Relaxed structures from a DFT study of the etch step HBr(g) → Br (on 1 Hf) + H (on 1 O) (HBr splitting its H-Br bond, starting over Hf and O) on hydroxylated monoclinic HfO2(-111), with 2.3 terminal OH, 2.3 bridging OH and 2.3 H2O per nm²

They can include metastable forms and reference structures, such as a clean host or a free molecule. Learned potentials proposed many of the starting structures, and made any amorphous part.

A slab (H24Hf36O84), relaxed in r2SCAN+rVV10 with the first 54 atoms held:
144
Lattice="11.8704 0 0 -4.9449 11.0328 0 0 0 25" pbc="T T F"
H 5.781 0.335 6.001
H 0.175 4.016 6.002
H 6.436 7.677 6
H 2.74 1.61 6.149
H 3.403 8.965 6.148
O 3.085 2.509 6.249
H 2.27 3.106 6.204
H 9.008 5.277 6.155
H 8.532 6.772 6.205
O 3.746 9.864 6.249
H 2.931 10.46 6.204
O -2.521 6.178 6.25
O 6.57 0.337 6.549
O 7.226 7.679 6.548
O 0.965 4.016 6.55
H 7.351 2.435 6.778
H 1.745 6.111 6.779
H -3.86 9.795 6.774
O 7.866 3.129 7.224
O 2.26 6.805 7.224
O -3.345 10.486 7.223
O 10.631 0.476 7.784
O 5.025 4.154 7.785
O -0.58 7.831 7.784
O 4.208 0.469 7.934
O -1.397 4.146 7.936
O 4.867 7.824 7.936
Hf 9.511 2.274 8.338
Hf 3.906 5.952 8.338
Hf -1.699 9.63 8.337
Hf 3.778 2.548 8.42
Hf -1.828 6.225 8.42
Hf 4.438 9.903 8.42
O 8.237 0.675 8.486
O 2.632 4.353 8.487
O -2.974 8.031 8.483
Hf 6.253 0.118 8.598
O 1.75 1.951 8.561
Hf 0.649 3.796 8.598
O 8.016 5.628 8.565
Hf 6.913 7.473 8.598
O 2.41 9.307 8.561
Hf 0.501 0.396 8.899
Hf 6.766 4.074 8.9
Hf 1.161 7.751 8.899
O 5.815 2.093 9.198
O 0.21 5.771 9.199
O 6.476 9.449 9.198
O -0.583 2.231 9.48
O 5.682 5.909 9.48
O 0.077 9.586 9.479
O 8.479 3.11 9.806
O 2.873 6.789 9.806
O -2.731 10.466 9.805
O 3.738 2.848 10.46
O -1.867 6.527 10.46
O 4.399 10.204 10.46
O 6.619 0.161 10.839
O 1.014 3.839 10.839
O 7.279 7.517 10.839
O 0.205 0.293 11.022
O 6.47 3.97 11.022
O 0.865 7.648 11.022
Hf 5.462 1.994 11.361
Hf -0.144 5.672 11.361
Hf 6.122 9.35 11.361
O 4.205 0.414 11.604
Hf -0.264 2.293 11.618
O -1.4 4.092 11.604
Hf 6.001 5.97 11.618
O 4.866 7.769 11.604
Hf 0.396 9.648 11.618
O 9.647 1.683 11.815
Hf 8.51 3.485 11.81
O 4.042 5.361 11.815
Hf 2.904 7.163 11.81
O -1.563 9.039 11.815
Hf -2.701 10.84 11.81
Hf 8.393 0.101 12.04
Hf 2.788 3.779 12.04
Hf -2.817 7.456 12.04
O 1.772 1.805 12.398
O 8.037 5.483 12.398
O 2.432 9.16 12.398
O 7.233 1.937 12.573
O 1.627 5.615 12.573
O -3.978 9.293 12.573
O 4.513 2.925 12.942
O -1.092 6.603 12.942
O 5.173 10.279 12.942
O -0.245 2.647 13.631
O 6.02 6.324 13.631
O 0.415 10.002 13.631
O 8.835 3.544 13.942
O 3.23 7.221 13.943
O -2.376 10.898 13.943
O 8.038 0 14.191
O 2.433 3.678 14.191
O -3.172 7.355 14.192
Hf 1.482 1.701 14.526
Hf 7.747 5.379 14.526
Hf 2.143 9.057 14.526
Hf 7.597 1.968 14.804
Hf 1.991 5.646 14.804
Hf -3.613 9.323 14.804
O 0.237 0.142 14.862
O 5.61 1.415 14.91
O 6.502 3.82 14.862
O 0.005 5.093 14.909
O 0.897 7.497 14.863
O 6.271 8.77 14.911
Hf 4.471 3.226 14.977
Hf -1.134 6.904 14.977
Hf 5.132 10.581 14.977
Hf -1.27 3.502 15.098
Hf 4.995 7.18 15.098
Hf -0.61 10.858 15.098
O 9.64 1.623 15.481
O 4.035 5.3 15.48
O -1.57 8.977 15.48
O 3.223 1.626 15.636
O 9.488 5.303 15.636
O 3.882 8.98 15.636
O 0.387 2.656 16.198
O 6.651 6.331 16.199
O 1.047 10.01 16.199
H 0.902 3.357 16.636
H 7.166 7.03 16.639
H 1.562 10.711 16.636
O 7.272 1.717 16.851
O 1.667 5.39 16.851
O -3.937 9.075 16.852
H 5.968 2.645 17.201
O 5.158 3.247 17.158
H 0.361 6.319 17.201
O -0.446 6.923 17.159
H 6.628 10 17.201
O 5.818 10.601 17.158
H 11.112 0.465 17.266
H 5.51 4.143 17.264
H -0.093 7.818 17.265
H 8.063 1.715 17.398
H 2.458 5.388 17.397
H -3.147 9.073 17.399

A slab (BrH25Hf36O84), relaxed in r2SCAN+rVV10 with the first 54 atoms held:
146
Lattice="11.8704 0 0 -4.9449 11.0328 0 0 0 25" pbc="T T F"
H 5.781 0.335 6.001
H 0.175 4.016 6.002
H 6.436 7.677 6
H 2.74 1.61 6.149
H 3.403 8.965 6.148
O 3.085 2.509 6.249
H 2.27 3.106 6.204
H 9.008 5.277 6.155
H 8.532 6.772 6.205
O 3.746 9.864 6.249
H 2.931 10.46 6.204
O -2.521 6.178 6.25
O 6.57 0.337 6.549
O 7.226 7.679 6.548
O 0.965 4.016 6.55
H 7.351 2.435 6.778
H 1.745 6.111 6.779
H -3.86 9.795 6.774
O 7.866 3.129 7.224
O 2.26 6.805 7.224
O -3.345 10.486 7.223
O 10.631 0.476 7.784
O 5.025 4.154 7.785
O -0.58 7.831 7.784
O 4.208 0.469 7.934
O -1.397 4.146 7.936
O 4.867 7.824 7.936
Hf 9.511 2.274 8.338
Hf 3.906 5.952 8.338
Hf -1.699 9.63 8.337
Hf 3.778 2.548 8.42
Hf -1.828 6.225 8.42
Hf 4.438 9.903 8.42
O 8.237 0.675 8.486
O 2.632 4.353 8.487
O -2.974 8.031 8.483
Hf 6.253 0.118 8.598
O 1.75 1.951 8.561
Hf 0.649 3.796 8.598
O 8.016 5.628 8.565
Hf 6.913 7.473 8.598
O 2.41 9.307 8.561
Hf 0.501 0.396 8.899
Hf 6.766 4.074 8.9
Hf 1.161 7.751 8.899
O 5.815 2.093 9.198
O 0.21 5.771 9.199
O 6.476 9.449 9.198
O -0.583 2.231 9.48
O 5.682 5.909 9.48
O 0.077 9.586 9.479
O 8.479 3.11 9.806
O 2.873 6.789 9.806
O -2.731 10.466 9.805
O 3.737 2.853 10.457
O -1.865 6.52 10.452
O 4.398 10.205 10.455
O 6.621 0.165 10.838
O 1.006 3.84 10.847
O 7.284 7.504 10.835
O 0.201 0.301 11.024
O 6.473 3.966 11.023
O 0.866 7.653 11.02
Hf 6.131 9.34 11.338
Hf 5.457 1.997 11.356
Hf -0.141 5.671 11.356
O 4.2 0.416 11.582
O -1.401 4.088 11.62
Hf 6.001 5.96 11.616
O 4.871 7.764 11.591
Hf 0.393 9.651 11.613
Hf -0.271 2.306 11.668
O 9.648 1.675 11.834
Hf 8.519 3.471 11.826
O 4.043 5.361 11.813
Hf 2.906 7.166 11.803
O -1.561 9.042 11.824
Hf -2.708 10.854 11.8
Hf 8.387 0.099 12.033
Hf 2.782 3.785 12.04
Hf -2.812 7.458 12.025
O 1.755 1.817 12.397
O 8.049 5.458 12.407
O 2.439 9.167 12.394
O 7.23 1.94 12.58
O 1.63 5.623 12.565
O -3.98 9.303 12.551
O 4.501 2.909 12.934
O -1.098 6.585 12.925
O 5.175 10.254 12.915
O 6.02 6.306 13.623
O 0.437 10.058 13.614
O -0.272 2.656 13.707
O 3.252 7.224 13.931
O -2.385 10.905 13.921
O 8.875 3.496 14.039
O -3.173 7.383 14.146
O 8.083 0.017 14.194
O 2.431 3.696 14.185
Hf 1.462 1.703 14.525
Hf 7.754 5.374 14.515
Hf 2.143 9.067 14.511
O 0.876 7.539 14.686
Hf 7.55 1.976 14.815
O 6.491 3.817 14.817
Hf 2.017 5.687 14.799
Hf -3.605 9.32 14.777
O 0.236 0.094 14.894
O 5.616 1.417 14.91
Hf -1.128 6.974 14.946
O 6.281 8.709 14.852
Hf 5.176 10.463 14.921
Hf 4.453 3.229 14.964
O 0.046 5.153 15.011
Hf 4.992 7.131 15.1
Hf -0.624 10.874 15.077
Hf -1.227 3.642 15.27
O 4.056 5.259 15.446
O -1.583 9.017 15.461
O 9.682 1.506 15.577
O 3.227 1.613 15.619
O -2.37 5.423 15.56
O 3.892 8.952 15.639
O 0.502 2.657 16.124
O 6.66 6.309 16.193
O 1.028 9.992 16.186
H 9.801 1.514 16.545
H 7.187 7.002 16.63
H 1.538 10.654 16.679
O 1.923 6.178 16.796
O -3.954 9.014 16.827
O 7.278 1.806 16.862
H 0.555 2.503 17.07
O 5.135 3.244 17.132
O -0.423 7.139 17.089
H 5.959 2.648 17.161
H 0.483 6.685 17.15
H -0.214 8.08 17.174
H 6.65 9.88 17.176
O 5.767 10.393 17.156
H 5.476 4.139 17.269
H 2.515 5.742 17.412
H -3.179 9.026 17.394
H 7.974 2.117 17.461
H 5.138 9.869 17.665
Br 10.01 3.453 17.938

A slab (BrH25Hf36O84), relaxed in r2SCAN+rVV10 with the first 54 atoms held:
146
Lattice="11.8704 0 0 -4.9449 11.0328 0 0 0 25" pbc="T T F"
H 5.781 0.335 6.001
H 0.175 4.016 6.002
H 6.436 7.677 6
H 2.74 1.61 6.149
H 3.403 8.965 6.148
O 3.085 2.509 6.249
H 2.27 3.106 6.204
H 9.008 5.277 6.155
H 8.532 6.772 6.205
O 3.746 9.864 6.249
H 2.931 10.46 6.204
O -2.521 6.178 6.25
O 6.57 0.337 6.549
O 7.226 7.679 6.548
O 0.965 4.016 6.55
H 7.351 2.435 6.778
H 1.745 6.111 6.779
H -3.86 9.795 6.774
O 7.866 3.129 7.224
O 2.26 6.805 7.224
O -3.345 10.486 7.223
O 10.631 0.476 7.784
O 5.025 4.154 7.785
O -0.58 7.831 7.784
O 4.208 0.469 7.934
O -1.397 4.146 7.936
O 4.867 7.824 7.936
Hf 9.511 2.274 8.338
Hf 3.906 5.952 8.338
Hf -1.699 9.63 8.337
Hf 3.778 2.548 8.42
Hf -1.828 6.225 8.42
Hf 4.438 9.903 8.42
O 8.237 0.675 8.486
O 2.632 4.353 8.487
O -2.974 8.031 8.483
Hf 6.253 0.118 8.598
O 1.75 1.951 8.561
Hf 0.649 3.796 8.598
O 8.016 5.628 8.565
Hf 6.913 7.473 8.598
O 2.41 9.307 8.561
Hf 0.501 0.396 8.899
Hf 6.766 4.074 8.9
Hf 1.161 7.751 8.899
O 5.815 2.093 9.198
O 0.21 5.771 9.199
O 6.476 9.449 9.198
O -0.583 2.231 9.48
O 5.682 5.909 9.48
O 0.077 9.586 9.479
O 8.479 3.11 9.806
O 2.873 6.789 9.806
O -2.731 10.466 9.805
O 3.745 2.853 10.458
O -1.873 6.511 10.455
O 4.399 10.21 10.455
O 6.623 0.173 10.847
O 1.011 3.837 10.841
O 7.274 7.512 10.831
O 0.201 0.293 11.026
O 6.469 3.969 11.017
O 0.861 7.643 11.019
Hf 5.463 2 11.362
Hf -0.14 5.667 11.355
Hf 6.12 9.347 11.353
O 4.207 0.412 11.588
O -1.393 4.087 11.619
Hf 5.99 5.968 11.603
O 4.86 7.765 11.602
Hf 0.397 9.649 11.612
Hf -0.263 2.295 11.654
O 9.651 1.691 11.84
Hf 8.524 3.493 11.817
O 4.035 5.357 11.81
Hf 2.897 7.155 11.81
O -1.559 9.031 11.806
Hf -2.699 10.838 11.802
Hf 8.394 0.104 12.039
Hf 2.784 3.776 12.04
Hf -2.818 7.456 12.024
O 1.781 1.804 12.373
O 8.013 5.481 12.39
O 2.434 9.154 12.38
O 7.255 1.969 12.582
O 1.614 5.608 12.576
O -3.976 9.284 12.557
O 4.505 2.91 12.941
O -1.096 6.593 12.931
O 5.163 10.264 12.926
O 5.992 6.311 13.628
O 0.418 10.012 13.616
O -0.23 2.625 13.685
O 3.209 7.205 13.944
O -2.354 10.885 13.922
O 8.89 3.654 14.045
O 2.428 3.676 14.187
O -3.162 7.344 14.163
O 3.063 11.015 14.171
Hf 1.51 1.668 14.497
Hf 7.671 5.405 14.497
Hf 2.149 9.064 14.503
O 0.248 0.095 14.813
Hf 7.621 1.977 14.798
O 6.485 3.828 14.804
Hf 1.965 5.631 14.817
O 0.873 7.509 14.776
Hf -3.623 9.314 14.789
O 5.638 1.414 14.915
Hf -1.095 6.989 14.942
O 6.269 8.732 14.888
Hf 4.47 3.226 14.978
O -0.068 5.105 14.995
Hf 5.136 10.562 14.954
Hf 4.96 7.178 15.107
Hf -0.592 10.873 15.09
O 9.652 1.542 15.348
Hf -1.232 3.429 15.254
O 4.02 5.284 15.47
O -1.568 8.991 15.467
O 3.247 1.609 15.623
O 3.875 8.967 15.625
O 9.377 5.488 15.818
O 0.512 2.529 16.137
O 6.62 6.338 16.2
O 1.043 9.982 16.188
H 7.128 7.06 16.615
H 1.573 10.639 16.669
O 7.324 1.839 16.832
H 9.39 5.354 16.784
O -3.943 9.042 16.833
H 0.89 2.952 16.914
O 1.712 5.69 16.858
O 5.176 3.235 17.129
O -0.481 6.998 17.132
O 5.778 10.564 17.135
H 6.026 2.666 17.154
H 0.369 6.443 17.202
H 6.616 10.016 17.198
H 5.474 4.138 17.3
H -0.199 7.91 17.287
H 10.956 0.439 17.38
H 8.093 2.026 17.39
H 2.477 5.641 17.433
H -3.156 9.045 17.385
Br 10.078 3.488 17.967

A slab (BrH25Hf36O84), relaxed in r2SCAN+rVV10 with the first 54 atoms held:
146
Lattice="11.8704 0 0 -4.9449 11.0328 0 0 0 25" pbc="T T F"
H 5.781 0.335 6.001
H 0.175 4.016 6.002
H 6.436 7.677 6
H 2.74 1.61 6.149
H 3.403 8.965 6.148
O 3.085 2.509 6.249
H 2.27 3.106 6.204
H 9.008 5.277 6.155
H 8.532 6.772 6.205
O 3.746 9.864 6.249
H 2.931 10.46 6.204
O -2.521 6.178 6.25
O 6.57 0.337 6.549
O 7.226 7.679 6.548
O 0.965 4.016 6.55
H 7.351 2.435 6.778
H 1.745 6.111 6.779
H -3.86 9.795 6.774
O 7.866 3.129 7.224
O 2.26 6.805 7.224
O -3.345 10.486 7.223
O 10.631 0.476 7.784
O 5.025 4.154 7.785
O -0.58 7.831 7.784
O 4.208 0.469 7.934
O -1.397 4.146 7.936
O 4.867 7.824 7.936
Hf 9.511 2.274 8.338
Hf 3.906 5.952 8.338
Hf -1.699 9.63 8.337
Hf 3.778 2.548 8.42
Hf -1.828 6.225 8.42
Hf 4.438 9.903 8.42
O 8.237 0.675 8.486
O 2.632 4.353 8.487
O -2.974 8.031 8.483
Hf 6.253 0.118 8.598
O 1.75 1.951 8.561
Hf 0.649 3.796 8.598
O 8.016 5.628 8.565
Hf 6.913 7.473 8.598
O 2.41 9.307 8.561
Hf 0.501 0.396 8.899
Hf 6.766 4.074 8.9
Hf 1.161 7.751 8.899
O 5.815 2.093 9.198
O 0.21 5.771 9.199
O 6.476 9.449 9.198
O -0.583 2.231 9.48
O 5.682 5.909 9.48
O 0.077 9.586 9.479
O 8.479 3.11 9.806
O 2.873 6.789 9.806
O -2.731 10.466 9.805
O 3.737 2.853 10.456
O -1.867 6.516 10.453
O 4.398 10.204 10.457
O 6.621 0.164 10.84
O 1.004 3.838 10.845
O 7.283 7.506 10.834
O 0.201 0.299 11.025
O 6.473 3.966 11.023
O 0.867 7.653 11.019
Hf 6.129 9.341 11.343
Hf 5.456 1.997 11.356
Hf -0.14 5.671 11.357
O 4.201 0.416 11.585
O -1.4 4.088 11.631
Hf 6.003 5.962 11.614
O 4.87 7.764 11.592
Hf 0.393 9.65 11.613
Hf -0.273 2.302 11.667
O 9.644 1.675 11.826
Hf 8.518 3.472 11.825
O 4.045 5.36 11.811
Hf 2.906 7.163 11.806
O -1.562 9.043 11.814
Hf -2.707 10.851 11.801
Hf 8.389 0.097 12.037
Hf 2.782 3.786 12.035
Hf -2.811 7.459 12.024
O 1.757 1.817 12.393
O 8.05 5.46 12.406
O 2.438 9.164 12.395
O 7.228 1.94 12.579
O 1.629 5.62 12.562
O -3.979 9.3 12.553
O 4.499 2.913 12.933
O -1.086 6.605 12.923
O 5.174 10.252 12.926
O 6.025 6.319 13.619
O 0.431 10.039 13.619
O -0.289 2.624 13.706
O 3.244 7.213 13.932
O -2.37 10.9 13.919
O 8.868 3.495 14.036
O -3.172 7.381 14.144
O 8.078 0.017 14.196
O 2.432 3.694 14.183
Hf 1.466 1.698 14.513
Hf 7.752 5.377 14.516
Hf 2.146 9.064 14.51
Hf 7.538 1.977 14.804
O 6.481 3.824 14.807
Hf 2.01 5.669 14.809
O 0.894 7.526 14.76
Hf -3.598 9.317 14.78
O 0.244 0.095 14.856
O 5.605 1.421 14.899
Hf -1.128 6.967 14.946
O 6.285 8.722 14.881
Hf 5.173 10.464 14.941
Hf 4.448 3.235 14.965
O 0.028 5.136 14.959
Hf 4.997 7.137 15.098
Hf -0.621 10.87 15.083
Hf -1.231 3.632 15.258
O 4.048 5.283 15.465
O -1.572 9.008 15.463
O 9.66 1.507 15.584
O 3.222 1.618 15.62
O -2.371 5.417 15.56
O 3.893 8.943 15.624
O 0.482 2.617 16.13
O 6.663 6.31 16.186
O 1.039 9.997 16.186
H 9.684 1.596 16.555
H 7.184 7.009 16.624
H 1.554 10.647 16.689
O 1.765 5.759 16.848
O -3.936 8.966 16.818
O 7.258 1.827 16.853
H 0.865 2.975 16.936
O 5.12 3.248 17.127
O -0.446 7.065 17.109
H 5.95 2.654 17.152
H 0.398 6.511 17.191
H -0.142 7.979 17.202
H 6.638 9.838 17.183
O 5.828 10.449 17.167
H 5.455 4.143 17.277
H 2.524 5.684 17.43
H -3.16 8.953 17.386
H 11.118 0.268 17.465
H 7.935 2.136 17.474
Br 9.996 3.425 17.941
